Relaxed structures from a DFT study of Al at the Σ7 (111) twist grain boundary in fcc Cu

They can include metastable forms and reference structures, such as a clean host or a free molecule. Learned potentials proposed many of the starting structures, and made any amorphous part.

A slab (AlCu272), relaxed in r2SCAN with the first 42 atoms held:
273
Lattice="10.0342 5.7932 0 -10.0342 5.7932 0 0 0 37.83" pbc="T T F"
Cu -1.196 1.985 16.758
Cu 1.238 2.7 16.771
Cu -3.12 3.577 16.845
Cu 3.57 3.576 16.845
Cu -7.377 4.401 16.824
Cu -0.688 4.401 16.824
Cu 6.002 4.401 16.824
Cu -5.055 5.263 16.818
Cu 1.634 5.263 16.818
Cu 8.324 5.262 16.818
Cu -9.389 6.02 16.764
Cu -2.7 6.02 16.764
Cu 3.989 6.02 16.764
Cu -6.956 6.858 16.823
Cu -0.267 6.858 16.823
Cu 6.422 6.858 16.823
Cu -4.541 7.778 16.758
Cu 2.148 7.778 16.758
Cu -2.107 8.493 16.771
Cu 4.583 8.493 16.771
Cu 0.225 9.37 16.845
Cu -6.488 5.548 18.933
Cu 0.201 5.548 18.933
Cu 6.891 5.547 18.933
Cu -1.233 1.346 19.019
Cu -3.642 2.269 18.954
Cu 3.047 2.269 18.954
Cu 0.613 3.101 19.006
Cu -1.733 3.868 18.957
Cu 4.956 3.868 18.957
Cu -4.057 4.72 18.957
Cu 2.633 4.72 18.957
Cu -8.827 6.426 19.011
Cu -2.138 6.426 19.011
Cu 4.552 6.426 19.011
Cu -4.577 7.139 19.019
Cu 2.112 7.139 19.019
Cu -0.297 8.062 18.954
Cu -2.732 8.894 19.006
Cu 3.957 8.894 19.006
Cu 1.612 9.661 18.957
Cu -0.712 10.513 18.957
Cu 0.213 1.637 6.507
Cu -4.087 2.465 6.508
Cu 2.602 2.465 6.508
Cu -1.698 3.292 6.508
Cu 4.991 3.292 6.508
Cu -5.998 4.12 6.508
Cu 0.691 4.12 6.509
Cu -3.609 4.947 6.508
Cu 3.08 4.947 6.508
Cu -7.909 5.775 6.508
Cu -1.22 5.775 6.508
Cu 5.469 5.775 6.508
Cu -5.521 6.603 6.509
Cu 1.168 6.603 6.508
Cu 7.858 6.603 6.508
Cu -3.131 7.43 6.507
Cu 3.558 7.43 6.507
Cu -0.743 8.258 6.508
Cu 1.647 9.085 6.508
Cu -2.653 9.913 6.508
Cu -0.264 10.741 6.508
Cu -0.742 0.532 8.55
Cu 1.647 1.359 8.551
Cu -2.655 2.187 8.552
Cu -0.265 3.014 8.551
Cu -4.565 3.843 8.552
Cu 2.124 3.842 8.552
Cu -2.176 4.669 8.553
Cu 4.513 4.669 8.553
Cu -6.476 5.497 8.553
Cu 0.213 5.497 8.553
Cu 6.902 5.497 8.553
Cu -4.087 6.325 8.551
Cu 2.601 6.324 8.55
Cu -1.699 7.153 8.551
Cu 4.991 7.153 8.551
Cu -5.999 7.981 8.553
Cu 0.69 7.981 8.552
Cu -3.61 8.808 8.551
Cu 3.08 8.807 8.551
Cu -1.22 9.636 8.552
Cu 1.169 10.462 8.552
Cu -1.219 1.908 10.607
Cu 1.171 2.738 10.608
Cu -3.129 3.564 10.611
Cu 3.56 3.565 10.612
Cu -7.429 4.391 10.61
Cu -0.739 4.391 10.611
Cu 5.95 4.391 10.61
Cu -5.04 5.221 10.61
Cu 1.65 5.221 10.61
Cu 8.339 5.221 10.609
Cu -9.34 6.047 10.607
Cu -2.651 6.047 10.608
Cu 4.038 6.047 10.607
Cu -6.953 6.876 10.61
Cu -0.264 6.876 10.61
Cu 6.425 6.875 10.61
Cu -4.563 7.703 10.607
Cu 2.126 7.703 10.607
Cu -2.173 8.531 10.608
Cu 4.516 8.531 10.608
Cu 0.215 9.358 10.611
Cu 0.22 1.639 12.666
Cu -4.084 2.469 12.676
Cu 2.606 2.469 12.677
Cu -1.692 3.291 12.675
Cu 4.997 3.291 12.675
Cu -5.988 4.125 12.672
Cu 0.702 4.125 12.672
Cu -3.6 4.95 12.675
Cu 3.089 4.95 12.676
Cu -7.904 5.772 12.673
Cu -1.214 5.772 12.672
Cu 5.475 5.773 12.672
Cu -5.519 6.607 12.672
Cu 1.171 6.608 12.672
Cu 7.86 6.607 12.672
Cu -3.125 7.432 12.666
Cu 3.564 7.433 12.666
Cu -0.739 8.262 12.676
Cu 1.652 9.084 12.675
Cu -2.643 9.918 12.672
Cu -0.256 10.743 12.675
Cu -0.742 0.543 14.723
Cu 1.655 1.35 14.727
Cu -2.658 2.194 14.746
Cu -0.24 3.026 14.724
Cu -4.547 3.858 14.748
Cu 2.143 3.858 14.748
Cu -2.159 4.66 14.745
Cu 4.531 4.66 14.746
Cu -6.467 5.503 14.738
Cu 0.222 5.504 14.738
Cu 6.912 5.504 14.737
Cu -4.087 6.336 14.723
Cu 2.602 6.337 14.723
Cu -1.689 7.144 14.726
Cu 5 7.144 14.726
Cu -6.003 7.987 14.745
Cu 0.687 7.987 14.745
Cu -3.585 8.819 14.724
Cu 3.104 8.819 14.724
Cu -1.202 9.652 14.748
Cu 1.186 10.453 14.745
Cu -3.145 3.61 21.04
Cu 3.544 3.61 21.041
Cu -5.528 4.453 21.031
Cu 1.161 4.453 21.032
Cu -7.916 5.257 21.03
Cu -1.226 5.257 21.031
Cu 5.462 5.257 21.03
Cu -6.029 6.92 21.035
Cu 0.661 6.92 21.035
Cu 7.349 6.92 21.034
Cu 0.2 9.404 21.04
Cu -2.184 10.246 21.031
Cu -0.267 0.296 21.055
Cu 1.63 1.972 21.054
Cu -0.767 2.778 21.054
Cu -3.612 6.089 21.055
Cu 3.077 6.089 21.055
Cu -1.714 7.765 21.052
Cu 4.974 7.765 21.052
Cu -4.112 8.571 21.053
Cu 2.578 8.571 21.053
Cu 0.196 1.676 23.116
Cu -2.197 2.5 23.108
Cu -4.582 3.336 23.107
Cu 2.108 3.336 23.11
Cu -6.967 4.159 23.102
Cu -0.278 4.158 23.105
Cu 6.41 4.158 23.103
Cu -2.666 4.982 23.106
Cu 4.023 4.983 23.109
Cu -5.061 5.816 23.106
Cu 1.63 5.817 23.108
Cu 8.318 5.816 23.105
Cu -7.452 6.641 23.105
Cu -0.762 6.64 23.104
Cu 5.926 6.64 23.103
Cu -3.148 7.469 23.113
Cu 3.54 7.47 23.114
Cu -5.541 8.294 23.11
Cu 1.148 8.295 23.108
Cu -1.237 9.129 23.105
Cu 0.678 10.777 23.107
Cu -1.24 1.394 25.176
Cu -3.63 2.223 25.171
Cu 3.062 2.223 25.177
Cu 0.674 3.051 25.179
Cu -1.715 3.874 25.173
Cu 4.974 3.878 25.175
Cu -4.104 4.706 25.172
Cu 2.584 4.707 25.178
Cu -6.492 5.535 25.172
Cu 0.194 5.533 25.174
Cu 6.881 5.536 25.168
Cu -8.882 6.36 25.177
Cu -2.194 6.357 25.172
Cu 4.493 6.362 25.175
Cu -4.582 7.189 25.176
Cu 2.105 7.19 25.177
Cu -0.284 8.016 25.172
Cu -2.671 8.845 25.173
Cu 4.019 8.846 25.173
Cu 1.633 9.672 25.17
Cu -0.76 10.5 25.172
Cu -0.284 0.293 27.242
Cu 1.626 1.944 27.246
Cu -0.764 2.769 27.244
Cu -3.155 3.597 27.239
Cu 3.535 3.601 27.245
Cu -5.541 4.428 27.239
Cu 1.145 4.426 27.245
Cu -1.244 5.248 27.239
Cu -7.925 5.256 27.239
Cu 5.442 5.259 27.24
Cu -3.633 6.078 27.24
Cu 3.055 6.085 27.245
Cu -6.019 6.911 27.243
Cu 0.669 6.907 27.242
Cu 7.354 6.914 27.238
Cu -1.724 7.729 27.237
Cu 4.968 7.739 27.24
Cu -4.114 8.565 27.243
Cu 2.585 8.567 27.24
Cu 0.199 9.394 27.234
Cu -2.205 10.227 27.235
Cu 0.194 1.667 29.308
Cu -2.199 2.496 29.302
Cu -4.587 3.318 29.3
Cu 2.102 3.319 29.307
Cu -6.973 4.146 29.302
Cu -0.285 4.143 29.305
Cu 6.389 4.151 29.306
Cu -2.678 4.972 29.302
Cu 4.009 4.974 29.305
Cu -5.069 5.797 29.303
Cu 1.626 5.798 29.308
Cu 8.311 5.817 29.305
Cu -7.451 6.632 29.305
Cu -0.763 6.616 29.307
Cu 5.924 6.631 29.302
Cu -3.167 7.448 29.307
Cu 3.541 7.454 29.304
Cu -5.547 8.283 29.308
Cu 1.161 8.279 29.306
Al -1.243 9.112 29.325
Cu 0.681 10.775 29.305
Cu -3.628 2.214 31.346
Cu -1.719 3.873 31.348
Cu -4.11 4.697 31.346
Cu -6.501 5.521 31.349
Cu 4.497 6.348 31.349
Cu 4.016 8.832 31.346
Cu -1.239 1.394 31.352
Cu 3.057 2.212 31.354
Cu 0.671 3.043 31.354
Cu 4.965 3.866 31.353
Cu 2.583 4.694 31.354
Cu 0.197 5.52 31.353
Cu 6.884 5.524 31.353
Cu -8.885 6.356 31.353
Cu -2.198 6.353 31.354
Cu -4.595 7.176 31.352
Cu 2.111 7.173 31.352
Cu -0.281 8.001 31.38
Cu -2.681 8.832 31.381
Cu 1.625 9.66 31.353
Cu -0.761 10.495 31.381

A slab (Cu273), relaxed in r2SCAN with the first 42 atoms held:
273
Lattice="10.0342 5.7932 0 -10.0342 5.7932 0 0 0 37.83" pbc="T T F"
Cu -1.196 1.985 16.758
Cu 1.238 2.7 16.771
Cu -3.12 3.577 16.845
Cu 3.57 3.576 16.845
Cu -7.377 4.401 16.824
Cu -0.688 4.401 16.824
Cu 6.002 4.401 16.824
Cu -5.055 5.263 16.818
Cu 1.634 5.263 16.818
Cu 8.324 5.262 16.818
Cu -9.389 6.02 16.764
Cu -2.7 6.02 16.764
Cu 3.989 6.02 16.764
Cu -6.956 6.858 16.823
Cu -0.267 6.858 16.823
Cu 6.422 6.858 16.823
Cu -4.541 7.778 16.758
Cu 2.148 7.778 16.758
Cu -2.107 8.493 16.771
Cu 4.583 8.493 16.771
Cu 0.225 9.37 16.845
Cu -6.488 5.548 18.933
Cu 0.201 5.548 18.933
Cu 6.891 5.547 18.933
Cu -1.233 1.346 19.019
Cu -3.642 2.269 18.954
Cu 3.047 2.269 18.954
Cu 0.613 3.101 19.006
Cu -1.733 3.868 18.957
Cu 4.956 3.868 18.957
Cu -4.057 4.72 18.957
Cu 2.633 4.72 18.957
Cu -8.827 6.426 19.011
Cu -2.138 6.426 19.011
Cu 4.552 6.426 19.011
Cu -4.577 7.139 19.019
Cu 2.112 7.139 19.019
Cu -0.297 8.062 18.954
Cu -2.732 8.894 19.006
Cu 3.957 8.894 19.006
Cu 1.612 9.661 18.957
Cu -0.712 10.513 18.957
Cu 0.218 1.642 6.51
Cu -4.083 2.47 6.511
Cu 2.607 2.47 6.511
Cu -1.694 3.298 6.511
Cu 4.996 3.298 6.511
Cu -5.994 4.126 6.511
Cu 0.696 4.126 6.511
Cu -3.605 4.953 6.511
Cu 3.085 4.953 6.511
Cu -7.905 5.78 6.511
Cu -1.216 5.78 6.511
Cu 5.474 5.78 6.511
Cu -5.516 6.608 6.511
Cu 1.173 6.608 6.511
Cu 7.862 6.608 6.511
Cu -3.127 7.436 6.51
Cu 3.562 7.436 6.51
Cu -0.738 8.264 6.511
Cu 1.651 9.091 6.511
Cu -2.649 9.919 6.511
Cu -0.26 10.746 6.511
Cu -0.738 0.537 8.552
Cu 1.651 1.365 8.553
Cu -2.65 2.192 8.554
Cu -0.261 3.02 8.552
Cu -4.56 3.848 8.554
Cu 2.129 3.848 8.554
Cu -2.172 4.674 8.554
Cu 4.518 4.675 8.554
Cu -6.472 5.503 8.554
Cu 0.217 5.503 8.554
Cu 6.907 5.503 8.554
Cu -4.083 6.33 8.552
Cu 2.607 6.33 8.552
Cu -1.694 7.158 8.552
Cu 4.995 7.158 8.553
Cu -5.995 7.986 8.554
Cu 0.695 7.986 8.554
Cu -3.605 8.813 8.552
Cu 3.084 8.813 8.552
Cu -1.216 9.641 8.554
Cu 1.173 10.468 8.554
Cu -1.215 1.914 10.608
Cu 1.175 2.743 10.609
Cu -3.126 3.569 10.612
Cu 3.564 3.569 10.612
Cu -7.425 4.396 10.611
Cu -0.736 4.396 10.611
Cu 5.954 4.396 10.611
Cu -5.036 5.226 10.61
Cu 1.654 5.226 10.61
Cu 8.343 5.226 10.61
Cu -9.337 6.052 10.608
Cu -2.647 6.052 10.608
Cu 4.042 6.052 10.608
Cu -6.95 6.88 10.611
Cu -0.26 6.88 10.611
Cu 6.429 6.88 10.611
Cu -4.56 7.707 10.608
Cu 2.13 7.707 10.608
Cu -2.17 8.536 10.608
Cu 4.52 8.536 10.609
Cu 0.219 9.363 10.612
Cu 0.222 1.643 12.666
Cu -4.081 2.472 12.677
Cu 2.608 2.472 12.677
Cu -1.69 3.295 12.676
Cu 5 3.295 12.676
Cu -5.985 4.128 12.673
Cu 0.704 4.129 12.673
Cu -3.598 4.953 12.676
Cu 3.091 4.953 12.676
Cu -7.901 5.776 12.673
Cu -1.212 5.776 12.673
Cu 5.478 5.776 12.673
Cu -5.516 6.611 12.672
Cu 1.173 6.611 12.672
Cu 7.863 6.611 12.673
Cu -3.123 7.436 12.666
Cu 3.567 7.436 12.666
Cu -0.736 8.266 12.677
Cu 1.655 9.088 12.676
Cu -2.641 9.922 12.673
Cu -0.253 10.746 12.676
Cu -0.741 0.545 14.724
Cu 1.657 1.353 14.726
Cu -2.657 2.196 14.746
Cu -0.239 3.028 14.724
Cu -4.545 3.86 14.748
Cu 2.144 3.86 14.749
Cu -2.157 4.661 14.746
Cu 4.532 4.662 14.746
Cu -6.466 5.506 14.738
Cu 0.224 5.506 14.738
Cu 6.913 5.506 14.738
Cu -4.086 6.338 14.723
Cu 2.603 6.338 14.723
Cu -1.688 7.146 14.726
Cu 5.001 7.146 14.726
Cu -6.001 7.989 14.745
Cu 0.688 7.989 14.746
Cu -3.584 8.821 14.724
Cu 3.106 8.821 14.724
Cu -1.201 9.653 14.748
Cu 1.187 10.455 14.746
Cu -3.146 3.613 21.041
Cu 3.543 3.612 21.041
Cu -5.53 4.455 21.031
Cu 1.16 4.455 21.031
Cu -7.917 5.259 21.03
Cu -1.228 5.259 21.03
Cu 5.462 5.259 21.03
Cu -6.03 6.922 21.034
Cu 0.66 6.922 21.034
Cu 7.349 6.922 21.034
Cu 0.198 9.406 21.041
Cu -2.185 10.248 21.031
Cu -0.268 0.298 21.055
Cu 1.629 1.974 21.053
Cu -0.768 2.78 21.053
Cu -3.613 6.091 21.055
Cu 3.077 6.091 21.055
Cu -1.716 7.767 21.053
Cu 4.974 7.767 21.053
Cu -4.113 8.573 21.053
Cu 2.577 8.573 21.053
Cu 0.194 1.68 23.114
Cu -2.199 2.505 23.108
Cu -4.584 3.34 23.108
Cu 2.105 3.34 23.108
Cu -6.97 4.162 23.104
Cu -0.281 4.162 23.104
Cu 6.408 4.162 23.104
Cu -2.668 4.988 23.108
Cu 4.021 4.988 23.108
Cu -5.063 5.821 23.105
Cu 1.627 5.82 23.105
Cu 8.316 5.821 23.105
Cu -7.454 6.644 23.105
Cu -0.764 6.644 23.105
Cu 5.925 6.644 23.105
Cu -3.151 7.473 23.114
Cu 3.539 7.473 23.114
Cu -5.544 8.298 23.108
Cu 1.146 8.298 23.108
Cu -1.239 9.133 23.108
Cu 0.676 10.781 23.108
Cu -1.243 1.402 25.175
Cu -3.632 2.229 25.173
Cu 3.057 2.229 25.173
Cu 0.67 3.058 25.175
Cu -1.719 3.883 25.173
Cu 4.971 3.883 25.173
Cu -4.108 4.713 25.173
Cu 2.581 4.713 25.173
Cu -6.498 5.54 25.171
Cu 0.191 5.54 25.171
Cu 6.881 5.54 25.171
Cu -8.887 6.367 25.175
Cu -2.197 6.367 25.175
Cu 4.492 6.367 25.175
Cu -4.587 7.195 25.175
Cu 2.102 7.195 25.175
Cu -0.288 8.022 25.173
Cu -2.675 8.851 25.175
Cu 4.015 8.851 25.175
Cu 1.626 9.677 25.173
Cu -0.763 10.507 25.173
Cu -0.291 0.296 27.24
Cu 1.62 1.951 27.24
Cu -0.769 2.779 27.24
Cu -3.158 3.607 27.238
Cu 3.531 3.607 27.238
Cu -5.547 4.435 27.238
Cu 1.142 4.435 27.238
Cu -7.936 5.261 27.239
Cu -1.246 5.261 27.238
Cu 5.443 5.261 27.238
Cu -3.636 6.09 27.24
Cu 3.054 6.09 27.24
Cu -6.025 6.917 27.238
Cu 0.664 6.917 27.238
Cu 7.353 6.917 27.238
Cu -1.725 7.744 27.24
Cu 4.965 7.745 27.239
Cu -4.113 8.572 27.24
Cu 2.576 8.572 27.24
Cu 0.187 9.4 27.238
Cu -2.202 10.228 27.238
Cu 0.188 1.67 29.299
Cu -2.201 2.498 29.297
Cu -4.59 3.326 29.297
Cu 2.099 3.326 29.297
Cu -6.979 4.153 29.298
Cu -0.29 4.153 29.298
Cu 6.4 4.153 29.298
Cu -2.679 4.981 29.298
Cu 4.011 4.981 29.298
Cu -5.068 5.808 29.298
Cu 1.621 5.809 29.298
Cu 8.311 5.809 29.298
Cu -7.457 6.635 29.298
Cu -0.768 6.636 29.298
Cu 5.922 6.636 29.298
Cu -3.157 7.464 29.299
Cu 3.533 7.464 29.299
Cu -5.546 8.291 29.298
Cu 1.143 8.291 29.298
Cu -1.245 9.119 29.298
Cu 0.666 10.774 29.298
Cu -1.244 1.393 31.34
Cu -3.633 2.221 31.34
Cu 3.057 2.221 31.339
Cu 0.668 3.049 31.34
Cu -1.722 3.876 31.34
Cu 4.968 3.876 31.34
Cu -4.111 4.704 31.339
Cu 2.579 4.704 31.34
Cu -6.5 5.531 31.339
Cu 0.19 5.531 31.34
Cu 6.879 5.531 31.34
Cu -8.889 6.359 31.339
Cu -2.199 6.359 31.34
Cu 4.49 6.359 31.34
Cu -4.589 7.187 31.34
Cu 2.101 7.186 31.34
Cu -0.288 8.014 31.339
Cu -2.677 8.842 31.34
Cu 4.012 8.842 31.339
Cu 1.623 9.669 31.34
Cu -0.766 10.497 31.339
